Relaxed surfaces of Ge2Cr (I4/mcm)

Miller indices refer to the conventional cell with roughly a = 5.9 Å, c = 4.9 Å. A slab's termination, or an adsorbate's site, needn't be the most stable one. Unless it was free, the lattice is the bulk crystal's, which may come from another functional.

A (211) slab with H added as an adsorbate (16 Cr, 32 Ge and 1 H atoms), relaxed in RPBE with the first 24 atoms held:
49
Lattice="3.6293 7.709 0 -9.9196 0 0 0 0 22.6209" pbc="T T F"
Ge -5.515 5.137 5.754
Ge -0.555 5.137 5.754
Cr -3.073 5.018 5.979
Cr 1.887 5.018 5.979
Ge -9.075 0.948 6.205
Ge -4.115 0.948 6.205
Ge -6.765 2.924 6.462
Ge -1.805 2.924 6.462
Ge -3.101 7.334 6.84
Ge 1.859 7.334 6.84
Cr -4.251 3.312 7.065
Cr 0.709 3.312 7.065
Cr -5.587 1.495 8.238
Cr -0.627 1.495 8.238
Ge -2.971 5.072 8.476
Ge 1.989 5.072 8.476
Ge -5.569 7.176 8.874
Ge -0.609 7.176 8.874
Ge -8.037 2.021 8.974
Ge -3.077 2.021 8.974
Ge -5.658 3.981 9.191
Ge -0.698 3.981 9.191
Cr -3.134 7.489 9.488
Cr 1.825 7.489 9.488
Cr -4.377 5.702 10.619
Cr 0.588 5.689 10.633
Ge -5.478 1.501 10.929
Ge -0.515 1.505 10.909
Ge -8.041 3.452 11.143
Ge -3.08 3.499 11.129
Ge -6.906 5.978 11.268
Ge -1.928 6.185 11.479
Ge -8.176 0.412 11.636
Ge -3.167 0.397 11.615
Cr -5.534 3.958 11.855
Cr -0.594 3.982 11.876
Cr -1.92 2.12 13.019
Cr -6.85 2.207 13.08
Ge 0.733 5.818 13.236
Ge -4.537 5.839 13.304
Ge 0.588 2.546 13.556
Ge -4.386 2.452 13.718
Ge -2.234 4.462 13.81
Ge -1.935 7.623 13.759
Ge -6.859 4.554 14.019
Cr -3.027 0.445 14.117
Cr -8.026 0.482 14.121
Ge -0.601 0.357 14.395
H -6.936 1.694 14.746

A (211) slab with H added as an adsorbate (16 Cr, 32 Ge and 1 H atoms), relaxed in RPBE with the first 24 atoms held:
49
Lattice="3.6293 7.709 0 -9.9196 0 0 0 0 22.6209" pbc="T T F"
Ge -5.515 5.137 5.754
Ge -0.555 5.137 5.754
Cr -3.073 5.018 5.979
Cr 1.887 5.018 5.979
Ge -9.075 0.948 6.205
Ge -4.115 0.948 6.205
Ge -6.765 2.924 6.462
Ge -1.805 2.924 6.462
Ge -3.101 7.334 6.84
Ge 1.859 7.334 6.84
Cr -4.251 3.312 7.065
Cr 0.709 3.312 7.065
Cr -5.587 1.495 8.238
Cr -0.627 1.495 8.238
Ge -2.971 5.072 8.476
Ge 1.989 5.072 8.476
Ge -5.569 7.176 8.874
Ge -0.609 7.176 8.874
Ge -8.037 2.021 8.974
Ge -3.077 2.021 8.974
Ge -5.658 3.981 9.191
Ge -0.698 3.981 9.191
Cr -3.134 7.489 9.488
Cr 1.825 7.489 9.488
Cr -4.356 5.683 10.649
Cr 0.593 5.697 10.632
Ge -5.491 1.484 10.936
Ge -0.503 1.501 10.926
Ge -3.106 3.422 11.135
Ge -8.069 3.456 11.145
Ge -1.924 5.987 11.178
Ge -6.89 6.023 11.299
Ge -3.215 0.401 11.633
Ge -8.163 0.382 11.653
Cr -5.551 3.96 11.851
Cr -0.591 3.998 11.949
Cr -1.923 2.118 13.025
Cr -6.877 2.167 13.047
Ge -4.252 5.762 13.302
Ge 0.562 5.88 13.273
Ge -4.335 2.602 13.655
Ge 0.612 2.553 13.673
Ge -6.932 4.616 13.868
Ge -2.123 4.469 13.98
Cr -8.047 0.448 14.125
Cr -3.075 0.482 14.14
Ge -0.637 0.302 14.311
Ge -5.606 0.381 14.362
H -1.658 4.699 15.463

A (211) slab (16 Cr and 32 Ge atoms), relaxed in RPBE with the first 24 atoms held:
48
Lattice="3.6293 7.709 0 -9.9196 0 0 0 0 22.6209" pbc="T T F"
Ge -5.515 5.137 5.754
Ge -0.555 5.137 5.754
Cr -3.073 5.018 5.979
Cr 1.887 5.018 5.979
Ge -9.075 0.948 6.205
Ge -4.115 0.948 6.205
Ge -6.765 2.924 6.462
Ge -1.805 2.924 6.462
Ge -3.101 7.334 6.84
Ge 1.859 7.334 6.84
Cr -4.251 3.312 7.065
Cr 0.709 3.312 7.065
Cr -5.587 1.495 8.238
Cr -0.627 1.495 8.238
Ge -2.971 5.072 8.476
Ge 1.989 5.072 8.476
Ge -5.569 7.176 8.874
Ge -0.609 7.176 8.874
Ge -8.037 2.021 8.974
Ge -3.077 2.021 8.974
Ge -5.658 3.981 9.191
Ge -0.698 3.981 9.191
Cr -3.134 7.489 9.488
Cr 1.825 7.489 9.488
Cr -4.37 5.687 10.632
Cr 0.589 5.688 10.632
Ge -5.476 1.488 10.931
Ge -0.515 1.487 10.932
Ge -3.098 3.444 11.148
Ge -8.056 3.447 11.151
Ge -1.936 5.998 11.241
Ge -6.9 5.996 11.251
Ge -8.162 0.398 11.645
Ge -3.205 0.395 11.647
Cr -5.546 3.974 11.88
Cr -0.589 3.975 11.884
Cr -6.882 2.159 13.062
Cr -1.925 2.156 13.058
Ge -4.421 5.846 13.281
Ge 0.569 5.841 13.274
Ge -4.371 2.544 13.667
Ge 0.59 2.548 13.663
Ge -7.009 4.515 13.937
Ge -2.067 4.52 13.91
Cr -3.101 0.448 14.144
Cr -8.062 0.451 14.144
Ge -5.62 0.332 14.385
Ge -0.659 0.34 14.384
